Relaxed structures: Fm-3m YB12(111) on R-3m Y2C(0001)

4 cells of YB12(111) on 9 of Y2C(0001), with [01-1] along [1-210]; the film is strained by +2.3% and +2.3% in the plane and −0.3% along its normal. The learned potential PET-MAD placed the film on the substrate, for up to three pairs of terminations. DFT then relaxed up to 6 Å on each side of the interface, with the rest of the substrate held and the rest of the film rigid, and the same atoms of each slab alone.

The interface (144 B, 18 C and 48 Y atoms), relaxed in r2SCAN+rVV10:
210
Lattice="10.8306 0 0 -5.4153 9.3795 0 0 0 35.84" pbc="T T F"
Y 0.017 2.097 6.719
Y 3.627 2.097 6.719
Y 7.238 2.097 6.719
Y -1.788 5.223 6.719
Y 1.822 5.223 6.719
Y 5.433 5.223 6.719
Y -3.593 8.35 6.719
Y 0.017 8.35 6.719
Y 3.627 8.35 6.719
C 1.819 1.056 8.013
C 5.43 1.056 8.013
C 9.04 1.056 8.013
C 0.015 4.183 8.013
C 3.625 4.183 8.013
C 7.235 4.183 8.013
C -1.791 7.309 8.013
C 1.82 7.309 8.013
C 5.43 7.309 8.013
Y 0.02 0.013 9.398
Y 3.63 0.013 9.398
Y 7.24 0.013 9.398
Y -1.785 3.139 9.398
Y 1.825 3.139 9.398
Y 5.435 3.139 9.398
Y -3.59 6.266 9.398
Y 0.02 6.266 9.398
Y 3.63 6.266 9.398
Y 5.448 1.004 12.832
Y 3.649 4.154 12.841
Y 7.252 4.154 12.838
Y -1.754 7.292 12.832
Y 1.824 7.288 12.832
Y 5.449 7.273 12.841
Y 1.808 1.043 12.879
Y 9.092 1.043 12.876
Y 0.035 4.115 12.875
C -1.79 3.121 14.1
C 1.866 3.121 14.094
C 5.455 3.087 14.073
C -3.555 6.244 14.072
C 0.038 6.233 14.07
C 3.636 6.24 14.073
C -5.378 9.335 14.095
C -1.769 9.362 14.082
C 1.844 9.361 14.071
Y 3.656 2.06 15.488
Y 7.247 2.054 15.485
Y -1.764 5.21 15.483
Y 1.836 5.206 15.488
Y -3.564 8.315 15.489
Y 3.631 8.315 15.488
Y 5.45 5.192 15.589
Y 0.036 8.318 15.646
Y 0.036 2.063 15.802
B 4.499 3.649 17.594
B 6.393 3.647 17.594
B 3.643 5.138 17.593
B 7.256 5.137 17.598
B 4.59 6.775 17.595
B 6.309 6.783 17.592
B 0.941 0.489 17.726
B 6.379 0.521 17.732
B 9.954 0.479 17.716
B 1.849 2.059 17.726
B 9.046 2.071 17.728
B -0.887 3.634 17.722
B 0.951 3.64 17.713
B -0.868 6.708 17.729
B 0.935 6.71 17.737
B 1.879 8.345 17.737
B 4.518 0.527 17.75
B -1.806 8.317 17.75
B 3.665 2.109 17.946
B 7.232 2.115 17.947
B -1.824 5.178 17.94
B 1.895 5.177 17.942
B -3.605 8.272 17.948
B 3.682 8.271 17.941
B 3.609 4.141 19.145
B 7.268 4.122 19.148
B 5.443 7.302 19.145
B 0.03 7.26 19.219
B -0.878 8.842 19.229
B 0.947 8.838 19.22
B 2.675 2.57 19.299
B 8.217 2.568 19.3
B -1.734 4.099 19.298
B 1.787 4.093 19.296
B -4.502 8.898 19.299
B 4.565 8.902 19.297
Y 5.448 2.018 19.902
Y 0.035 2.059 19.862
Y -2.637 6.767 19.9
Y 2.709 6.77 19.897
B 4.52 4.664 20.579
B 6.355 4.657 20.584
B 0.028 6.248 20.629
B 5.441 6.251 20.578
B 1.821 9.346 20.63
B -1.762 9.35 20.634
B 2.721 1.537 20.65
B 8.163 1.536 20.651
B -0.865 4.658 20.65
B 0.921 4.656 20.651
B -3.583 9.371 20.651
B 3.644 9.371 20.651
B 0.912 0.496 22.087
B 4.563 0.5 22.084
B 6.327 0.496 22.087
B 9.978 0.5 22.084
B 1.821 2.079 22.087
B 3.648 2.079 22.082
B 7.236 2.079 22.087
B 9.063 2.079 22.082
B -0.88 3.606 22.084
B 0.944 3.61 22.088
B 4.535 3.606 22.084
B 6.359 3.61 22.088
B -1.795 5.186 22.087
B 1.856 5.19 22.084
B 3.62 5.186 22.087
B 7.271 5.19 22.084
B -0.887 6.769 22.087
B 0.94 6.769 22.082
B 4.528 6.769 22.087
B 6.355 6.769 22.082
B -3.588 8.296 22.084
B -1.764 8.3 22.088
B 1.827 8.296 22.084
B 3.651 8.3 22.088
B 1.826 1.024 23.548
B 3.644 1.026 23.545
B 7.241 1.024 23.548
B 9.059 1.026 23.545
B 0.028 4.139 23.546
B 5.443 4.139 23.546
B -0.882 5.713 23.548
B 0.936 5.716 23.545
B 4.533 5.713 23.548
B 6.351 5.716 23.545
B -2.679 8.829 23.546
B 2.736 8.829 23.546
Y 2.735 3.625 24.241
Y 8.151 3.625 24.241
Y 0.028 8.315 24.241
Y 5.443 8.315 24.241
B -0.881 1.541 24.919
B 0.932 1.539 24.921
B 4.535 1.541 24.919
B 6.348 1.539 24.921
B 0.025 3.11 24.917
B 5.441 3.11 24.917
B -3.588 6.231 24.919
B -1.775 6.229 24.921
B 1.827 6.231 24.919
B 3.64 6.229 24.921
B -2.682 7.8 24.917
B 2.733 7.8 24.917
B 0.945 0.479 26.375
B 4.53 0.478 26.368
B 6.361 0.479 26.375
B 9.946 0.478 26.368
B 1.855 2.054 26.376
B 3.615 2.054 26.376
B 7.27 2.054 26.376
B 9.031 2.054 26.376
B -0.882 3.644 26.375
B 0.943 3.643 26.366
B 4.533 3.644 26.375
B 6.358 3.643 26.366
B -1.762 5.168 26.375
B 1.823 5.167 26.368
B 3.653 5.168 26.375
B 7.238 5.167 26.368
B -0.853 6.744 26.376
B 0.908 6.744 26.376
B 4.562 6.744 26.376
B 6.323 6.744 26.376
B -3.59 8.334 26.375
B -1.765 8.333 26.366
B 1.825 8.334 26.375
B 3.651 8.333 26.366
B 0.026 1.05 27.829
B 5.441 1.05 27.829
B -0.857 2.57 27.834
B 0.898 2.575 27.829
B 4.559 2.57 27.834
B 6.313 2.575 27.829
B -2.682 5.74 27.829
B 2.733 5.74 27.829
B -3.564 7.26 27.834
B -1.809 7.264 27.829
B 1.851 7.26 27.834
B 3.606 7.264 27.829
Y 2.73 0.496 28.496
Y 8.145 0.496 28.496
Y 0.022 5.186 28.496
Y 5.438 5.186 28.496
B 1.929 3.168 28.993
B 3.531 3.166 29
B 7.344 3.168 28.993
B 8.947 3.166 29
B 2.733 4.555 28.995
B 8.148 4.555 28.995
B -0.779 7.857 28.993
B 0.824 7.856 29
B 4.636 7.857 28.993
B 6.239 7.856 29
B 0.025 9.245 28.995
B 5.44 9.245 28.995

The strained slab of Fm-3m YB12(111) alone (144 B and 12 Y atoms), relaxed in r2SCAN+rVV10:
156
Lattice="10.8306 0 0 -5.4153 9.3795 0 0 0 25.6" pbc="T T F"
B 6.49 0.439 7.136
B 1.07 0.335 7.202
B 3.882 1.885 7.202
B 7.474 1.875 7.162
B 3.691 5.188 7.225
B -0.842 6.749 7.18
B 4.572 6.653 7.237
B 2.334 1.362 7.258
B 9.296 1.891 7.288
B 3.979 3.487 7.322
B 4.79 0.393 7.352
B 10.201 0.395 7.409
B -0.918 3.407 7.371
B 6.97 3.397 7.392
B -0.863 5.045 7.36
B 6.405 6.666 7.362
B 3.755 8.145 7.39
B 2.061 5.089 7.496
B 6.873 5.102 7.481
B -3.518 8.121 7.451
B -1.729 8.112 7.461
B 2.141 8.594 7.536
B 0.606 4.261 7.618
B 0.561 5.995 7.578
B 2.791 2.49 8.728
B 8.101 2.638 8.737
B 0.045 7.278 8.733
B 1.739 3.9 8.837
B -1.802 4.243 8.756
B 3.469 4.22 8.817
B 5.404 7.289 8.784
B -0.874 8.827 8.839
B 0.92 8.833 8.773
B -4.576 8.884 8.79
B 7.265 4.189 8.895
B 4.501 8.822 8.87
Y 0.04 2.02 9.492
Y 5.427 1.997 9.473
Y -2.68 6.709 9.508
Y 2.736 6.757 9.485
B 1.788 0.011 10.176
B 7.199 0.031 10.181
B 9.01 0.002 10.204
B 2.771 1.531 10.174
B 8.111 1.587 10.158
B 0.856 4.596 10.199
B -0.938 4.723 10.183
B 4.458 4.692 10.171
B 6.27 4.672 10.209
B 0.042 6.231 10.166
B 5.395 6.249 10.174
B -1.801 9.335 10.193
B 0.881 0.501 11.636
B 4.532 0.506 11.634
B 6.296 0.501 11.636
B 9.947 0.506 11.634
B 1.789 2.084 11.636
B 3.616 2.085 11.631
B 7.204 2.084 11.636
B 9.031 2.085 11.631
B -0.912 3.612 11.634
B 0.912 3.616 11.637
B 4.503 3.612 11.634
B 6.327 3.616 11.637
B -1.827 5.191 11.636
B 1.824 5.196 11.634
B 3.588 5.191 11.636
B 7.239 5.196 11.634
B -0.918 6.774 11.636
B 0.908 6.775 11.631
B 4.497 6.774 11.636
B 6.324 6.775 11.631
B -3.619 8.302 11.634
B -1.796 8.306 11.637
B 1.796 8.302 11.634
B 3.62 8.306 11.637
B 1.794 1.029 13.098
B 3.612 1.032 13.095
B 7.209 1.029 13.098
B 9.027 1.032 13.095
B -0.004 4.145 13.095
B 5.412 4.145 13.095
B -0.914 5.719 13.098
B 0.904 5.721 13.095
B 4.502 5.719 13.098
B 6.32 5.721 13.095
B -2.711 8.835 13.095
B 2.704 8.835 13.095
Y 2.704 3.631 13.79
Y 8.119 3.631 13.79
Y -0.004 8.321 13.79
Y 5.411 8.321 13.79
B 0.901 1.545 14.471
B 4.503 1.547 14.469
B 6.316 1.545 14.471
B 9.918 1.547 14.469
B -0.006 3.116 14.467
B 5.409 3.116 14.467
B -1.807 6.235 14.471
B 1.795 6.237 14.469
B 3.608 6.235 14.471
B 7.211 6.237 14.469
B -2.714 7.806 14.467
B 2.701 7.806 14.467
B 0.914 0.485 15.925
B 4.499 0.483 15.918
B 6.329 0.485 15.925
B 9.914 0.483 15.918
B 1.823 2.06 15.925
B 3.584 2.06 15.926
B 7.238 2.06 15.925
B 8.999 2.06 15.926
B -0.914 3.65 15.925
B 0.911 3.649 15.915
B 4.501 3.65 15.925
B 6.327 3.649 15.915
B -1.794 5.174 15.925
B 1.791 5.173 15.918
B 3.621 5.174 15.925
B 7.206 5.173 15.918
B 0.876 6.75 15.926
B 6.291 6.75 15.926
B -0.885 6.75 15.925
B 4.531 6.75 15.925
B -3.621 8.34 15.925
B -1.796 8.339 15.915
B 1.794 8.34 15.925
B 3.619 8.339 15.915
B -0.006 1.056 17.378
B 5.409 1.056 17.378
B -0.888 2.575 17.384
B 0.867 2.58 17.379
B 4.527 2.575 17.384
B 6.282 2.58 17.379
B -2.714 5.745 17.378
B 2.702 5.745 17.378
B -3.596 7.265 17.384
B -1.841 7.27 17.379
B 1.819 7.265 17.384
B 3.574 7.27 17.379
Y 2.699 0.502 18.046
Y 8.114 0.502 18.046
Y -0.009 5.192 18.046
Y 5.406 5.192 18.046
B 1.897 3.173 18.543
B 3.5 3.172 18.549
B 7.312 3.173 18.543
B 8.915 3.172 18.549
B 2.701 4.561 18.545
B 8.116 4.561 18.545
B -0.811 7.863 18.543
B 0.792 7.862 18.549
B 4.605 7.863 18.543
B 6.207 7.862 18.549
B -0.006 9.25 18.545
B 5.409 9.25 18.545
